Relaxed structures from a DFT study of these cases:
- Ta in place of one Rh atom in the top plane of the Rh(110) surface
- Ta in place of one Rh atom 1.2 Å below the Rh(110) surface
- Ta in place of one Rh atom 4.0 Å below the Rh(110) surface
- Ta in place of one Rh atom 5.2 Å below the Rh(110) surface

They can include metastable forms, forms that only their symmetry keeps from distorting, and reference structures, such as a clean host or a free molecule. Many lattices were held, and may come from another functional. Learned potentials proposed many of the starting structures, and made any amorphous part.

A slab (47 Rh and 1 Ta atoms), relaxed in rev-vdW-DF2 with the first 12 atoms held:
48
Lattice="8.0755 0 0 -2.6918 7.6136 0 0 0 22.9" pbc="T T F"
Rh 5.832 0.634 5.5
Rh 1.346 1.903 5.5
Rh 4.935 3.172 5.5
Rh 0.449 4.441 5.5
Rh 4.038 5.71 5.5
Rh -0.449 6.979 5.5
Rh 0 0 6.846
Rh 3.589 1.269 6.846
Rh -0.897 2.538 6.846
Rh 2.692 3.807 6.846
Rh -1.794 5.076 6.846
Rh 1.794 6.345 6.846
Rh 5.831 0.633 8.14
Rh 1.347 1.905 8.14
Rh 4.935 3.171 8.133
Rh 0.451 4.44 8.138
Rh 4.035 5.712 8.138
Rh -0.449 6.981 8.133
Rh 3.589 1.269 9.532
Rh 7.174 2.541 9.545
Rh 2.694 3.809 9.54
Rh -1.795 5.076 9.51
Rh 1.793 6.343 9.54
Rh -2.688 7.611 9.545
Rh 5.835 0.633 10.824
Rh 1.343 1.905 10.824
Rh 4.941 3.176 10.817
Rh 0.447 4.439 10.819
Rh 4.04 5.712 10.819
Rh -0.454 6.976 10.817
Rh 8.073 0.004 12.205
Rh 3.589 1.269 12.151
Rh -0.894 2.534 12.205
Rh 2.722 3.806 12.171
Rh -1.795 5.076 12.202
Rh 1.765 6.346 12.171
Rh 5.818 0.633 13.564
Rh 1.36 1.905 13.564
Rh 4.945 3.182 13.602
Rh 0.44 4.451 13.597
Rh 4.046 5.701 13.597
Rh -0.458 6.97 13.602
Ta -1.794 5.076 14.741
Rh 3.589 1.269 14.769
Rh -0.899 2.555 14.814
Rh 2.678 3.801 14.779
Rh 1.808 6.351 14.779
Rh 5.386 7.597 14.814

A slab (47 Rh and 1 Ta atoms), relaxed in rev-vdW-DF2 with the first 12 atoms held:
48
Lattice="8.0755 0 0 -2.6918 7.6136 0 0 0 22.9" pbc="T T F"
Rh 5.832 0.634 5.5
Rh 1.346 1.903 5.5
Rh 4.935 3.172 5.5
Rh 0.449 4.441 5.5
Rh 4.038 5.71 5.5
Rh -0.449 6.979 5.5
Rh 0 0 6.846
Rh 3.589 1.269 6.846
Rh -0.897 2.538 6.846
Rh 2.692 3.807 6.846
Rh -1.794 5.076 6.846
Rh 1.794 6.345 6.846
Rh 5.83 0.637 8.142
Rh 1.348 1.906 8.14
Rh 4.935 3.172 8.119
Rh 0.446 4.439 8.14
Rh 4.04 5.708 8.142
Rh -0.449 6.979 8.135
Rh 8.072 0.002 9.533
Rh 3.594 1.273 9.54
Rh 7.169 2.533 9.541
Rh 2.701 3.812 9.541
Rh 6.276 5.072 9.54
Rh 1.797 6.343 9.533
Rh 5.831 0.631 10.827
Rh 1.359 1.903 10.803
Rh 0.435 4.442 10.803
Rh 4.039 5.714 10.827
Rh -0.449 6.979 10.793
Rh 4.935 3.172 10.852
Rh 0.004 0.002 12.179
Rh 3.585 1.272 12.192
Rh -0.891 2.541 12.192
Rh 2.686 3.803 12.192
Rh -1.79 5.073 12.192
Rh 1.791 6.343 12.179
Rh -0.449 6.979 13.534
Rh 5.831 0.644 13.562
Rh 1.362 1.897 13.554
Ta 4.935 3.172 13.649
Rh 0.433 4.448 13.554
Rh 4.039 5.701 13.562
Rh 3.575 1.281 14.817
Rh -0.887 2.556 14.813
Rh 2.681 3.789 14.813
Rh -1.781 5.064 14.817
Rh 1.8 6.348 14.762
Rh 5.379 7.61 14.762

A slab (47 Rh and 1 Ta atoms), relaxed in rev-vdW-DF2 with the first 12 atoms held:
48
Lattice="8.0755 0 0 -2.6918 7.6136 0 0 0 22.9" pbc="T T F"
Rh 5.832 0.634 5.5
Rh 1.346 1.903 5.5
Rh 4.935 3.172 5.5
Rh 0.449 4.441 5.5
Rh 4.038 5.71 5.5
Rh -0.449 6.979 5.5
Rh 0 0 6.846
Rh 3.589 1.269 6.846
Rh -0.897 2.538 6.846
Rh 2.692 3.807 6.846
Rh -1.794 5.076 6.846
Rh 1.794 6.345 6.846
Rh 5.834 0.633 8.148
Rh 1.368 1.9 8.129
Rh 0.426 4.445 8.129
Rh 4.035 5.712 8.148
Rh -0.449 6.979 8.12
Rh 4.935 3.172 8.159
Rh 0.003 0.001 9.546
Rh 3.591 1.275 9.544
Rh -0.896 2.543 9.543
Rh 2.691 3.802 9.543
Rh 6.279 5.07 9.544
Rh 1.792 6.344 9.546
Rh 5.827 0.655 10.831
Rh 1.347 1.898 10.825
Rh 0.448 4.447 10.825
Rh 4.043 5.69 10.831
Rh -0.449 6.979 10.826
Ta 4.935 3.172 10.874
Rh 0.008 0.004 12.191
Rh 3.58 1.262 12.201
Rh -0.88 2.541 12.201
Rh 2.675 3.804 12.201
Rh -1.785 5.083 12.201
Rh 1.786 6.341 12.191
Rh 5.832 0.634 13.574
Rh 1.368 1.9 13.619
Rh 4.935 3.172 13.581
Rh 0.426 4.445 13.619
Rh 4.038 5.71 13.574
Rh -0.449 6.979 13.658
Rh 3.594 1.263 14.798
Rh 7.181 2.527 14.797
Rh 2.689 3.818 14.797
Rh 6.276 5.082 14.798
Rh 1.813 6.346 14.783
Rh 5.365 7.612 14.783

A slab (47 Rh and 1 Ta atoms), relaxed in rev-vdW-DF2 with the first 12 atoms held:
48
Lattice="8.0755 0 0 -2.6918 7.6136 0 0 0 22.9" pbc="T T F"
Rh 5.832 0.634 5.5
Rh 1.346 1.903 5.5
Rh 4.935 3.172 5.5
Rh 0.449 4.441 5.5
Rh 4.038 5.71 5.5
Rh -0.449 6.979 5.5
Rh 0 0 6.846
Rh 3.589 1.269 6.846
Rh -0.897 2.538 6.846
Rh 2.692 3.807 6.846
Rh -1.794 5.076 6.846
Rh 1.794 6.345 6.846
Rh 5.835 0.635 8.15
Rh 1.342 1.899 8.148
Rh 4.945 3.173 8.149
Rh 0.438 4.44 8.149
Rh 4.042 5.714 8.148
Rh -0.451 6.978 8.15
Rh 3.581 1.289 9.545
Ta 2.693 3.806 9.519
Rh 1.803 6.324 9.545
Rh 0 0 9.559
Rh 7.178 2.532 9.557
Rh -1.794 5.08 9.557
Rh 5.835 0.635 10.829
Rh 1.348 1.91 10.834
Rh 4.934 3.176 10.838
Rh 0.45 4.437 10.838
Rh 4.036 5.703 10.834
Rh -0.451 6.978 10.829
Rh 0 0 12.232
Rh 3.592 1.268 12.193
Rh -0.872 2.536 12.218
Rh 2.692 3.807 12.211
Rh 6.255 5.077 12.217
Rh 1.792 6.345 12.193
Rh 5.831 0.637 13.587
Rh 1.35 1.906 13.58
Rh 4.932 3.171 13.6
Rh 0.451 4.443 13.6
Rh 4.033 5.707 13.58
Rh -0.448 6.977 13.586
Rh 0 0 14.811
Rh 3.584 1.271 14.789
Rh -0.897 2.538 14.797
Rh 2.692 3.806 14.843
Rh -1.795 5.075 14.797
Rh 1.799 6.342 14.789
